Relaxed surfaces of Tb5AgTl4 (P4/mmm)

Miller indices refer to the conventional cell with roughly a = 3.6 Å, c = 20.4 Å. A slab's termination, or an adsorbate's site, needn't be the most stable one. Unless it was free, the lattice is the bulk crystal's, which may come from another functional.

A (110) slab (5 Ag, 25 Tb and 20 Tl atoms, net moment 1.2 μB), relaxed in r2SCAN:
50
Lattice="5.093 0 0 0 20.305 0 0 0 25.5661" pbc="T T F"
Tl 0 6.19 7.627
Tb 2.547 8.272 7.606
Tb 2.547 12.033 7.606
Tl 0 14.115 7.627
Tb 2.547 0 7.708
Tl 0 2.034 7.682
Tb 2.547 4.104 7.724
Tb 2.547 16.201 7.724
Tl 0 18.271 7.682
Ag 0 10.153 7.886
Ag 2.547 10.153 10.029
Tl 2.547 2.102 10.244
Tl 2.547 6.324 10.155
Tb 0 8.364 10.225
Tb 0 11.942 10.225
Tl 2.547 13.981 10.155
Tl 2.547 18.203 10.244
Tb 0 0 10.321
Tb 0 4.224 10.303
Tb 0 16.081 10.303
Tb 2.547 0 12.783
Tl 0 2.124 12.783
Tb 2.547 4.228 12.783
Tl 0 6.343 12.783
Tb 2.547 8.339 12.783
Ag 0 10.153 12.783
Tb 2.547 11.966 12.783
Tl 0 13.962 12.783
Tb 2.547 16.077 12.783
Tl 0 18.181 12.783
Tb 0 0 15.245
Tl 2.547 2.102 15.322
Tb 0 4.224 15.263
Tb 0 8.364 15.341
Tb 0 11.942 15.341
Tb 0 16.081 15.263
Tl 2.547 18.203 15.322
Tl 2.547 6.324 15.411
Tl 2.547 13.981 15.411
Ag 2.547 10.153 15.537
Ag 0 10.153 17.68
Tb 2.547 4.104 17.842
Tb 2.547 16.201 17.842
Tb 2.547 0 17.858
Tl 0 2.034 17.884
Tl 0 6.19 17.939
Tl 0 14.115 17.939
Tl 0 18.271 17.884
Tb 2.547 8.272 17.96
Tb 2.547 12.033 17.96

A (105) slab (4 Ag, 20 Tb and 16 Tl atoms, net moment 0.1 μB), relaxed in r2SCAN:
40
Lattice="3.6013 0 0 0 27.1391 0 0 0 23.7436" pbc="T T F"
Tl 1.801 11.604 7.401
Tb 0 8.965 7.465
Tb 0 14.384 7.702
Tl 1.801 17.075 7.719
Tl 1.801 0.965 7.902
Tb 0 3.717 7.925
Ag 1.801 6.347 7.862
Tb 0 19.877 7.999
Tl 1.801 22.581 7.963
Tb 0 25.38 8.126
Tl 1.801 9.331 10.121
Tb 0 6.573 10.251
Ag 1.801 4.006 10.387
Tb 0 12.074 10.362
Tl 1.801 14.827 10.374
Tb 0 17.571 10.634
Tl 1.801 20.359 10.659
Tb 0 1.462 10.756
Tl 1.801 25.877 10.791
Tb 0 23.115 10.882
Tb 0 9.659 12.862
Tb 0 4.173 12.988
Tl 1.801 6.896 12.953
Tl 1.801 12.414 13.085
Tb 0 15.202 13.11
Ag 1.801 1.628 13.357
Tl 1.801 17.946 13.369
Tb 0 20.699 13.381
Tb 0 26.2 13.493
Tl 1.801 23.442 13.623
Tb 0 7.393 15.618
Tb 0 12.897 15.745
Tb 0 1.917 15.818
Tl 1.801 4.669 15.842
Tl 1.801 10.193 15.781
Ag 1.801 26.427 15.882
Tl 1.801 15.698 16.025
Tb 0 18.39 16.041
Tl 1.801 21.169 16.342
Tb 0 23.809 16.279

A (111) slab (5 Ag, 25 Tb and 20 Tl atoms, net moment 1.8 μB), relaxed in r2SCAN with the first 18 atoms held:
50
Lattice="5.093 0 0 2.5465 20.4641 0 0 0 27.7538" pbc="T T F"
Ag 5.093 9.123 11.741
Tb 2.547 10.928 11.968
Tl 5.093 12.956 12.222
Tb 2.547 15.042 12.484
Tl 5.093 17.114 12.743
Tb 2.547 19.197 13.005
Tl 2.547 0.815 13.266
Tb 5.093 2.887 13.526
Tl 2.547 4.973 13.787
Tb 5.093 7.001 14.042
Ag 2.547 8.806 14.268
Tb 5.093 10.611 14.494
Tl 2.547 12.639 14.749
Tb 5.093 14.725 15.01
Tl 2.547 16.797 15.27
Tb 5.093 18.88 15.531
Tl 5.093 0.498 15.793
Tb 2.547 2.57 16.052
Tl 5.093 17.955 7.817
Tl 2.546 1.365 8.142
Tb 2.547 19.863 8.058
Tb 5.092 3.383 8.488
Tl 2.545 5.477 8.697
Tb 5.091 7.566 8.964
Ag 2.543 9.412 9.442
Tb 5.091 11.27 9.439
Tl 2.545 13.248 9.61
Tb 5.092 15.329 9.822
Tl 2.546 17.317 10.044
Tb 5.093 19.476 10.613
Tl 5.092 1.106 10.771
Tb 2.546 3.186 11.055
Tl 5.091 5.292 11.203
Tb 2.546 7.335 11.526
Tl 5.095 4.668 16.373
Tb 2.548 6.729 16.561
Ag 5.094 8.498 16.987
Tb 2.547 10.341 17.023
Tl 5.095 12.365 17.243
Tb 2.547 14.549 17.501
Tl 5.094 16.616 18.034
Tb 2.548 18.566 18.094
Tl 2.548 0.167 18.4
Tb 5.094 2.195 18.58
Tl 2.548 4.252 18.913
Tb 5.095 6.295 19.141
Ag 2.548 8.205 19.094
Tb 5.093 10.076 19.607
Tl 2.546 12.131 19.847
Tb 5.092 14.012 19.855

A (215) slab (7 Ag, 35 Tb and 28 Tl atoms, net moment 0.5 μB), relaxed in r2SCAN:
70
Lattice="8.0528 0 0 0 21.8436 0 0 0 24.5185" pbc="T T F"
Tb 8.013 10.842 7.733
Tl 5.642 8.59 7.758
Tl 0.811 4.165 7.898
Tb 3.322 6.322 7.881
Tb 5.176 14.603 7.913
Tl 7.309 17.045 7.893
Tb 6.602 1.829 8.014
Ag 2.562 12.615 8
Tb 1.785 19.144 8.028
Tl 4.02 21.52 7.965
Tl 2.377 9.156 8.776
Tl 4.117 17.309 8.99
Tl 0.902 0.087 9.11
Tl 5.687 4.629 9.081
Tb 1.546 15.163 9.137
Tb 7.993 6.931 9.18
Tb 6.356 19.76 9.19
Tb 3.141 2.443 9.262
Tb 4.817 11.206 9.319
Ag 7.19 13.131 9.517
Tl 7.278 9.68 10.632
Tl 5.552 0.693 10.745
Tl 2.322 5.25 10.672
Tb 1.603 11.834 10.692
Ag 4.047 13.942 10.656
Tl 0.721 18.022 10.744
Tb 4.742 7.43 10.779
Tb 8.038 2.906 10.882
Tb 6.467 15.799 10.908
Tb 3.246 20.21 10.936
Tb 3.227 16.514 12.144
Tl 7.218 5.831 12.22
Tl 5.73 18.655 12.247
Tl 2.446 1.294 12.299
Tb 4.832 3.562 12.259
Tb 1.606 8.061 12.257
Tl 3.933 10.313 12.272
Ag 0.805 14.484 12.259
Tb 0.005 20.908 12.262
Tb 6.436 12.454 12.374
Tb 1.625 4.219 13.636
Tb 6.418 8.758 13.582
Tb 3.196 13.169 13.61
Tb 4.922 21.538 13.739
Tl 7.341 1.875 13.846
Tl 4.112 6.432 13.773
Tl 0.89 10.946 13.774
Tb 0.008 17.134 13.827
Ag 5.617 15.027 13.862
Tl 2.385 19.289 13.886
Ag 2.474 15.838 15.001
Tb 4.846 17.763 15.2
Tb 1.671 0.193 15.339
Tb 6.522 4.682 15.256
Tb 3.307 9.209 15.329
Tl 3.976 2.496 15.437
Tl 0.708 7.038 15.409
Tb 0.064 13.805 15.381
Tl 5.546 11.66 15.529
Tl 7.286 19.813 15.742
Tb 3.061 5.296 16.505
Tb 7.878 9.824 16.491
Ag 7.101 16.354 16.518
Tb 6.342 0.803 16.638
Tl 0.799 2.959 16.621
Tl 5.644 7.448 16.553
Tl 2.354 11.923 16.625
Tb 4.487 14.366 16.605
Tb 1.65 18.127 16.785
Tl 4.022 20.379 16.761

A (111) slab (10 Ag, 50 Tb and 40 Tl atoms, net moment 1.5 μB), relaxed in r2SCAN:
100
Lattice="10.1861 0 0 2.5465 20.4641 0 0 0 28.0136" pbc="T T F"
Tb 10.184 0.184 7.979
Tl 7.706 2.145 8.143
Tl 2.467 2.152 8.138
Tb 5.101 4.105 8.347
Tb 10.174 4.227 8.305
Tl 2.57 6.199 8.39
Tl 7.612 6.223 8.389
Tb 10.185 8.18 8.641
Tb 5.086 8.217 8.654
Tb 5.107 11.923 9.071
Tb 10.164 11.928 9.081
Ag 2.54 10.026 9.154
Ag 7.638 10.004 9.151
Tl 2.546 13.928 9.318
Tl 7.629 14.023 9.311
Tb 5.04 16.032 9.702
Tb 10.228 16.013 9.661
Tl 2.533 18.032 9.71
Tl 7.642 17.908 9.929
Tb 5.228 20.051 10.163
Tb 10.051 20.061 10.168
Tl 5.092 1.685 10.4
Tl 10.181 1.793 10.584
Tb 2.562 3.844 10.885
Tb 7.622 3.843 10.894
Tl 5.091 5.955 10.972
Tl 10.185 5.97 10.999
Tb 2.549 7.965 11.267
Tb 7.633 7.97 11.268
Ag 5.093 9.786 11.298
Ag 10.182 9.767 11.265
Tb 2.544 11.534 11.667
Tb 7.637 11.548 11.659
Tl 5.071 13.568 11.824
Tl 10.202 13.57 11.836
Tb 2.534 15.742 12.221
Tb 7.647 15.645 12.263
Tl 10.147 17.758 12.421
Tl 5.124 17.766 12.476
Tb 2.557 19.873 12.723
Tb 7.627 19.959 12.792
Tl 2.523 1.443 13.038
Tl 7.667 1.439 13.051
Tb 5.086 3.591 13.333
Tb 10.194 3.636 13.349
Tl 2.56 5.649 13.591
Tl 7.627 5.663 13.568
Tb 5.095 7.661 13.812
Tb 10.185 7.659 13.813
Ag 2.547 9.44 14.007
Ag 7.64 9.44 14.007
Tb 5.095 11.22 14.2
Tb 10.184 11.219 14.202
Tl 2.533 13.231 14.423
Tl 7.652 13.217 14.445
Tb 5.085 15.243 14.664
Tb 10.193 15.289 14.68
Tl 2.57 17.436 14.976
Tl 7.612 17.441 14.963
Tb 10.198 19.385 15.221
Tb 5.082 19.471 15.29
Tl 10.155 1.113 15.538
Tl 5.132 1.122 15.592
Tb 2.559 3.138 15.793
Tb 7.632 3.234 15.75
Tl 5.077 5.31 16.177
Tl 10.208 5.311 16.19
Tb 2.549 7.346 16.347
Tb 7.642 7.331 16.354
Ag 5.097 9.112 16.749
Ag 10.186 9.094 16.716
Tb 2.544 10.914 16.746
Tb 7.646 10.91 16.745
Tl 5.095 12.909 17.015
Tl 10.188 12.924 17.041
Tb 2.531 15.036 17.129
Tb 7.657 15.037 17.12
Tl 5.098 17.086 17.43
Tl 10.187 17.195 17.614
Tb 7.775 19.282 17.846
Tb 2.412 19.293 17.851
Tl 7.637 0.972 18.084
Tl 2.56 0.848 18.304
Tb 10.239 2.848 18.311
Tb 5.051 2.867 18.353
Tl 7.65 4.857 18.703
Tl 2.547 4.951 18.696
Tb 5.115 6.952 18.933
Tb 10.172 6.956 18.942
Ag 2.553 8.854 18.859
Ag 7.641 8.876 18.862
Tb 5.094 10.7 19.373
Tb 10.193 10.662 19.359
Tl 2.523 12.68 19.623
Tl 7.667 12.657 19.624
Tb 5.105 14.653 19.708
Tb 10.178 14.775 19.666
Tl 2.627 16.728 19.876
Tl 7.573 16.735 19.871
Tb 5.095 18.695 20.035
